Relaxed structures: Fm-3m CaS(100) on I-42d CuInSe2(101)

7 cells of CaS(100) on 3 of CuInSe2(101), with [001] along [010]; the film is strained by +1.8% and −2.2% in the plane and +0.3% along its normal. The learned potential PET-MAD placed the film on the substrate, for up to three pairs of terminations. DFT then relaxed up to 6 Å on each side of the interface, with the rest of the substrate held and the rest of the film rigid, and the same atoms of each slab alone.

The interface (49 Ca, 30 Cu, 30 In, 49 S and 60 Se atoms), relaxed in r2SCAN+rVV10:
218
Lattice="5.7861 0 0 -2.893 19.4621 0 0 0 57.6" pbc="T T F"
Se 1.385 5.8 6.512
Se -1.508 12.288 6.512
Se 1.385 18.775 6.512
Se 4.601 3.359 7.68
Se 1.708 9.846 7.68
Se -1.185 16.334 7.68
In 3.33 1.174 7.888
In 0.437 7.661 7.888
In 3.33 14.148 7.888
In 2.916 5.156 8.454
In 0.023 11.643 8.454
In 2.916 18.131 8.454
Se 1.321 0.78 9.415
Se 4.214 7.267 9.415
Se 1.321 13.754 9.415
Cu -0.144 2.715 9.737
Cu 2.749 9.202 9.737
Cu -0.144 15.69 9.737
Se 1.292 4.567 10.45
Se -1.601 11.055 10.45
Se 1.292 17.542 10.45
Cu 2.911 0.029 11.079
Cu 0.018 6.517 11.079
Cu 2.911 13.004 11.079
Se 4.328 1.921 11.606
Se 1.434 8.408 11.606
Se -1.458 14.896 11.606
In 2.893 3.944 12.401
In 0 10.431 12.401
In 2.893 16.919 12.401
Se 4.514 5.888 13.048
Se 1.621 12.376 13.048
Se -1.272 18.863 13.048
In 0 1.345 13.696
In 2.893 7.833 13.696
In 0 14.32 13.696
Se 1.446 3.367 14.499
Se -1.446 9.855 14.499
Se 1.446 16.342 14.499
Cu 0 5.234 14.99
Cu 2.893 11.721 14.99
Cu 0 18.209 14.99
Se 4.165 0.691 15.638
Se 1.272 7.178 15.638
Se -1.621 13.666 15.638
Cu 2.893 2.635 16.285
Cu 0 9.123 16.285
Cu 2.893 15.61 16.285
Se 4.34 4.502 16.776
Se 1.446 10.989 16.776
Se -1.446 17.476 16.776
In 0 0.037 17.58
In 2.893 6.524 17.58
In 0 13.011 17.58
Se 1.621 1.981 18.227
Se 4.514 8.469 18.227
Se 1.621 14.956 18.227
In 0 3.925 18.874
In 2.893 10.413 18.874
In 0 16.9 18.874
Se 1.446 5.948 19.678
Se -1.446 12.435 19.678
Se 1.446 18.922 19.678
Cu 2.893 1.327 20.169
Cu 0 7.814 20.169
Cu 2.893 14.302 20.169
Se 4.165 3.271 20.816
Se 1.272 9.759 20.816
Se -1.621 16.246 20.816
Cu 2.893 5.216 21.464
Cu 0 11.703 21.464
Cu 2.893 18.19 21.464
Se 1.446 0.595 21.955
Se 4.34 7.082 21.955
Se 1.446 13.569 21.955
In 0 2.617 22.759
In 2.893 9.104 22.759
In 0 15.592 22.759
Se 1.621 4.561 23.406
Se -1.272 11.049 23.406
Se 1.621 17.536 23.406
In 2.893 0.018 24.053
In 0 6.506 24.053
In 2.893 12.993 24.053
Se 4.34 2.041 24.857
Se 1.446 8.528 24.857
Se -1.446 15.015 24.857
Cu 2.893 3.907 25.348
Cu 0 10.395 25.348
Cu 2.893 16.882 25.348
Se 4.165 5.851 25.995
Se 1.272 12.339 25.995
Se -1.621 18.826 25.995
Cu 0.046 1.334 26.602
Cu 0.01 14.274 26.612
Cu 2.881 7.795 26.663
Se 1.455 3.21 27.117
Se 4.351 9.649 27.134
Se 1.417 16.16 27.088
In 0.01 18.184 27.922
In -0.018 5.198 27.968
In 2.852 11.605 27.953
Se 4.513 0.691 28.503
Se -1.343 13.627 28.485
Se 1.557 7.163 28.588
In 2.917 2.667 29.203
In 2.848 15.568 29.187
In -0.103 9.074 29.34
Cu 0.335 13.296 30.044
Se -1.539 17.667 29.994
Cu 0.381 0.424 30.093
Se 1.358 11.152 30.07
Se 4.433 4.6 30.167
Cu 3.215 6.621 30.154
Cu 0.027 16.247 30.761
Se 4.071 8.503 31.211
Se 1.677 1.905 31.263
Se 1.62 14.779 31.29
Cu -0.127 3.353 31.768
Cu 2.873 10.485 31.782
S 2.968 11.288 33.851
Ca 2.861 2.911 33.995
S -0.095 3.005 33.989
S 2.907 5.691 33.975
Ca 0.079 11.27 34.045
Ca 2.929 14.124 34.044
S 2.987 16.871 34.04
Ca 0.071 0.135 34.056
S 2.983 0.124 34.074
Ca 0.027 5.809 34.062
Ca 3.028 8.43 34.092
S -0.008 14.025 34.085
Ca 0.081 16.832 34.084
S 0.181 8.535 34.151
S 2.906 2.941 36.838
Ca 2.935 5.712 36.836
S 0.065 11.283 36.85
S 0.06 0.183 36.856
Ca 2.953 0.157 36.856
Ca 0.016 2.951 36.876
S 0.042 5.715 36.86
Ca 0.09 8.503 36.892
S 2.988 8.507 36.882
Ca 2.958 11.275 36.865
S 2.936 14.042 36.852
Ca 0.046 14.061 36.868
S 0.066 16.835 36.883
Ca 2.959 16.847 36.856
Ca 0.054 0.16 39.701
S 2.947 0.16 39.701
S 0.054 2.941 39.701
Ca 2.947 2.941 39.701
Ca 0.054 5.721 39.701
S 2.947 5.721 39.701
S 0.054 8.501 39.701
Ca 2.947 8.501 39.701
Ca 0.054 11.281 39.701
S 2.947 11.281 39.701
S 0.054 14.062 39.701
Ca 2.947 14.062 39.701
Ca 0.054 16.842 39.701
S 2.947 16.842 39.701
S 0.054 0.16 42.553
Ca 2.947 0.16 42.553
Ca 0.054 2.941 42.553
S 2.947 2.941 42.553
S 0.054 5.721 42.553
Ca 2.947 5.721 42.553
Ca 0.054 8.501 42.553
S 2.947 8.501 42.553
S 0.054 11.281 42.553
Ca 2.947 11.281 42.553
Ca 0.054 14.062 42.553
S 2.947 14.062 42.553
S 0.054 16.842 42.553
Ca 2.947 16.842 42.553
Ca 0.054 0.16 45.404
S 2.947 0.16 45.404
S 0.054 2.941 45.404
Ca 2.947 2.941 45.404
Ca 0.054 5.721 45.404
S 2.947 5.721 45.404
S 0.054 8.501 45.404
Ca 2.947 8.501 45.404
Ca 0.054 11.281 45.404
S 2.947 11.281 45.404
S 0.054 14.062 45.404
Ca 2.947 14.062 45.404
Ca 0.054 16.842 45.404
S 2.947 16.842 45.404
S 0.057 0.161 48.229
S 2.95 2.941 48.229
S 0.057 5.721 48.229
S 2.95 8.502 48.229
S 0.057 11.282 48.229
S 2.95 14.062 48.229
S 0.057 16.842 48.229
Ca 2.953 0.16 48.264
Ca 0.06 2.94 48.264
Ca 2.953 5.72 48.264
Ca 0.06 8.501 48.264
Ca 2.953 11.281 48.264
Ca 0.06 14.061 48.264
Ca 2.953 16.841 48.264
Ca 0.06 0.159 51.024
Ca 2.953 2.939 51.024
Ca 0.06 5.72 51.024
Ca 2.953 8.5 51.024
Ca 0.06 11.28 51.024
Ca 2.953 14.061 51.024
Ca 0.06 16.841 51.024
S 2.953 0.161 51.107
S 0.06 2.941 51.107
S 2.952 5.721 51.107
S 0.06 8.502 51.107
S 2.953 11.282 51.107
S 0.06 14.062 51.107
S 2.952 16.842 51.107

The strained slab of Fm-3m CaS(100) alone (49 Ca and 49 S atoms), relaxed in r2SCAN+rVV10:
98
Lattice="5.7861 0 0 -2.893 19.4621 0 0 0 30.24" pbc="T T F"
S 2.953 0.161 6.564
S 0.06 2.941 6.564
S 2.953 5.721 6.564
S 0.06 8.502 6.564
S 2.954 11.282 6.564
S 0.06 14.062 6.564
S 2.954 16.843 6.564
Ca 0.061 0.161 6.659
Ca 2.954 2.941 6.659
Ca 0.061 5.721 6.659
Ca 2.953 8.502 6.659
Ca 0.061 11.282 6.659
Ca 2.955 14.062 6.659
Ca 0.06 16.842 6.659
S 0.059 0.161 9.439
Ca 2.953 0.161 9.416
Ca 0.059 2.941 9.416
S 2.952 2.941 9.439
S 0.059 5.722 9.439
Ca 2.952 5.721 9.417
Ca 0.059 8.502 9.417
S 2.952 8.502 9.439
S 0.059 11.282 9.439
Ca 2.952 11.282 9.416
Ca 0.059 14.062 9.417
S 2.952 14.062 9.439
S 0.059 16.843 9.439
Ca 2.953 16.843 9.416
Ca 0.058 0.161 12.269
S 2.951 0.161 12.269
S 0.058 2.942 12.269
Ca 2.951 2.942 12.269
Ca 0.058 5.722 12.269
S 2.951 5.722 12.269
S 0.058 8.502 12.269
Ca 2.951 8.502 12.269
Ca 0.058 11.283 12.269
S 2.951 11.283 12.269
S 0.058 14.063 12.269
Ca 2.951 14.063 12.269
Ca 0.058 16.843 12.269
S 2.951 16.843 12.269
S 0.058 0.161 15.121
Ca 2.951 0.161 15.121
Ca 0.058 2.942 15.121
S 2.951 2.942 15.121
S 0.058 5.722 15.121
Ca 2.951 5.722 15.121
Ca 0.058 8.502 15.121
S 2.951 8.502 15.121
S 0.058 11.283 15.121
Ca 2.951 11.283 15.121
Ca 0.058 14.063 15.121
S 2.951 14.063 15.121
S 0.058 16.843 15.121
Ca 2.951 16.843 15.121
Ca 0.058 0.161 17.973
S 2.951 0.161 17.973
S 0.058 2.942 17.973
Ca 2.951 2.942 17.973
Ca 0.058 5.722 17.973
S 2.951 5.722 17.973
S 0.058 8.502 17.973
Ca 2.951 8.502 17.973
Ca 0.058 11.283 17.973
S 2.951 11.283 17.973
S 0.058 14.063 17.973
Ca 2.951 14.063 17.973
Ca 0.058 16.843 17.973
S 2.951 16.843 17.973
S 0.06 0.162 20.797
Ca 2.957 0.161 20.832
Ca 0.064 2.941 20.832
S 2.953 2.942 20.797
S 0.06 5.722 20.797
Ca 2.957 5.721 20.832
Ca 0.064 8.502 20.832
S 2.953 8.503 20.797
S 0.06 11.283 20.797
Ca 2.957 11.282 20.832
Ca 0.064 14.062 20.832
S 2.953 14.063 20.797
S 0.06 16.844 20.797
Ca 2.957 16.842 20.832
Ca 0.064 0.16 23.592
Ca 2.957 2.941 23.592
Ca 0.064 5.721 23.592
Ca 2.957 8.501 23.592
Ca 0.064 11.281 23.592
Ca 2.957 14.062 23.592
Ca 0.064 16.842 23.592
S 2.956 0.162 23.675
S 0.063 2.942 23.675
S 2.956 5.722 23.675
S 0.063 8.503 23.675
S 2.956 11.283 23.675
S 0.063 14.063 23.675
S 2.956 16.843 23.675

The interface (49 Ca, 30 Cu, 30 In, 49 S and 60 Se atoms), relaxed in r2SCAN+rVV10:
218
Lattice="5.7861 0 0 -2.893 19.4621 0 0 0 57.6" pbc="T T F"
Se 1.609 2.059 6.568
Se 4.502 8.546 6.568
Se 1.609 15.033 6.568
Cu 0.001 0.679 7.341
Cu 2.894 7.167 7.341
Cu 0.001 13.654 7.341
Cu 0.295 3.376 7.936
Cu 3.188 9.863 7.936
Cu 0.295 16.351 7.936
Se 1.304 5.729 8.115
Se -1.589 12.217 8.115
Se 1.304 18.704 8.115
In 2.776 1.387 8.759
In -0.118 7.874 8.759
In 2.775 14.361 8.759
Se 4.431 3.284 9.574
Se 1.538 9.772 9.574
Se -1.355 16.259 9.574
In 2.871 5.309 10.163
In -0.022 11.796 10.163
In 2.871 18.284 10.163
Se 1.455 0.802 10.965
Se 4.348 7.289 10.965
Se 1.455 13.777 10.965
Cu 0 2.654 11.458
Cu 2.893 9.141 11.458
Cu 0 15.628 11.458
Se 1.272 4.598 12.105
Se -1.621 11.085 12.105
Se 1.272 17.573 12.105
Cu 2.893 0.055 12.752
Cu 0 6.542 12.752
Cu 2.893 13.03 12.752
Se 4.34 1.921 13.243
Se 1.446 8.409 13.243
Se -1.446 14.896 13.243
In 2.893 3.944 14.047
In 0 10.431 14.047
In 2.893 16.919 14.047
Se 4.514 5.888 14.694
Se 1.621 12.376 14.694
Se -1.272 18.863 14.694
In 0 1.345 15.342
In 2.893 7.833 15.342
In 0 14.32 15.342
Se 1.446 3.367 16.145
Se -1.446 9.855 16.145
Se 1.446 16.342 16.145
Cu 0 5.234 16.636
Cu 2.893 11.721 16.636
Cu 0 18.209 16.636
Se 4.165 0.691 17.284
Se 1.272 7.178 17.284
Se -1.621 13.666 17.284
Cu 2.893 2.635 17.931
Cu 0 9.123 17.931
Cu 2.893 15.61 17.931
Se 4.34 4.502 18.422
Se 1.446 10.989 18.422
Se -1.446 17.476 18.422
In 0 0.037 19.226
In 2.893 6.524 19.226
In 0 13.011 19.226
Se 1.621 1.981 19.873
Se 4.514 8.469 19.873
Se 1.621 14.956 19.873
In 0 3.925 20.52
In 2.893 10.413 20.52
In 0 16.9 20.52
Se 1.446 5.948 21.324
Se -1.446 12.435 21.324
Se 1.446 18.922 21.324
Cu 2.893 1.327 21.815
Cu 0 7.814 21.815
Cu 2.893 14.302 21.815
Se 4.165 3.271 22.462
Se 1.272 9.759 22.462
Se -1.621 16.246 22.462
Cu 2.893 5.216 23.11
Cu 0 11.703 23.11
Cu 2.893 18.19 23.11
Se 1.446 0.595 23.601
Se 4.34 7.082 23.601
Se 1.446 13.569 23.601
In 0 2.617 24.405
In 2.893 9.104 24.405
In 0 15.592 24.405
Se 1.621 4.561 25.052
Se -1.272 11.049 25.052
Se 1.621 17.536 25.052
In 2.893 0.018 25.699
In 0 6.506 25.699
In 2.893 12.993 25.699
Se 4.342 2.029 26.499
Se 1.411 8.548 26.492
Se -1.444 15.002 26.521
Cu 2.947 3.945 26.993
Cu 2.833 16.817 27.04
Cu -0.065 10.415 27.082
Se 4.234 5.87 27.635
Se 1.246 12.363 27.63
Se -1.665 18.83 27.574
Cu 2.857 7.784 28.229
Cu -0.129 1.241 28.377
Cu -0.199 14.178 28.455
Se 1.386 3.135 28.651
Se 1.353 16.059 28.802
Se 4.298 9.589 28.859
In 0.047 18.205 29.425
In 0.263 5.359 29.509
In 2.83 11.646 29.611
In 3.589 2.74 29.884
Se 1.861 7.182 30.322
Se 4.626 0.495 30.404
Se -1.47 13.622 30.445
In 0.076 8.946 30.93
In 2.881 15.729 30.92
Se 4.279 4.744 31.244
Se 0.863 11.361 31.257
Se -1.388 17.698 31.444
S -0.254 7.948 33.369
S 2.523 16.038 33.595
Ca 2.681 7.826 33.844
Ca -0.205 4.995 33.927
Ca 2.691 13.262 33.943
Ca -0.271 16.229 33.903
Ca 2.768 19.008 33.87
S -0.127 2.272 33.986
Ca -0.111 10.742 34.026
Ca 2.751 2.298 34.08
S 2.623 5.09 34.064
S 2.835 10.541 34.084
S -0.224 13.467 34.054
S -0.072 19.03 34.102
S 2.7 7.845 36.739
Ca -0.165 2.272 36.788
S 2.728 2.301 36.85
S -0.206 5.106 36.77
Ca 2.693 5.075 36.809
Ca -0.192 7.855 36.841
S -0.146 10.601 36.821
Ca 2.741 10.622 36.814
Ca -0.192 13.419 36.798
S 2.701 13.417 36.789
S -0.213 16.193 36.764
Ca 2.679 16.173 36.8
S 2.74 18.926 36.764
Ca -0.159 18.971 36.815
S -0.181 2.287 39.637
Ca 2.712 2.287 39.637
Ca -0.181 5.067 39.637
S 2.712 5.067 39.637
S -0.181 7.847 39.637
Ca 2.712 7.847 39.637
Ca -0.181 10.627 39.637
S 2.712 10.627 39.637
S -0.181 13.408 39.637
Ca 2.712 13.408 39.637
Ca -0.181 16.188 39.637
S 2.712 16.188 39.637
S -0.181 18.968 39.637
Ca 2.712 18.968 39.637
Ca -0.181 2.287 42.489
S 2.712 2.287 42.489
S -0.181 5.067 42.489
Ca 2.712 5.067 42.489
Ca -0.181 7.847 42.489
S 2.712 7.847 42.489
S -0.181 10.627 42.489
Ca 2.712 10.627 42.489
Ca -0.181 13.408 42.489
S 2.712 13.408 42.489
S -0.181 16.188 42.489
Ca 2.712 16.188 42.489
Ca -0.181 18.968 42.489
S 2.712 18.968 42.489
S -0.181 2.287 45.34
Ca 2.712 2.287 45.34
Ca -0.181 5.067 45.34
S 2.712 5.067 45.34
S -0.181 7.847 45.34
Ca 2.712 7.847 45.34
Ca -0.181 10.627 45.34
S 2.712 10.627 45.34
S -0.181 13.408 45.34
Ca 2.712 13.408 45.34
Ca -0.181 16.188 45.34
S 2.712 16.188 45.34
S -0.181 18.968 45.34
Ca 2.712 18.968 45.34
Ca -0.175 2.286 48.2
S 2.714 2.287 48.165
S -0.179 5.067 48.165
Ca 2.717 5.066 48.2
Ca -0.176 7.847 48.2
S 2.714 7.848 48.165
S -0.179 10.628 48.165
Ca 2.718 10.627 48.2
Ca -0.175 13.407 48.2
S 2.714 13.408 48.165
S -0.179 16.189 48.165
Ca 2.717 16.188 48.2
Ca -0.176 18.968 48.2
S 2.714 18.969 48.165
S -0.176 2.287 51.043
Ca 2.717 2.285 50.96
Ca -0.176 5.066 50.96
S 2.717 5.067 51.043
S -0.176 7.848 51.043
Ca 2.717 7.846 50.96
Ca -0.176 10.626 50.96
S 2.717 10.628 51.043
S -0.176 13.408 51.043
Ca 2.717 13.407 50.96
Ca -0.176 16.187 50.96
S 2.717 16.189 51.043
S -0.176 18.969 51.043
Ca 2.717 18.967 50.96
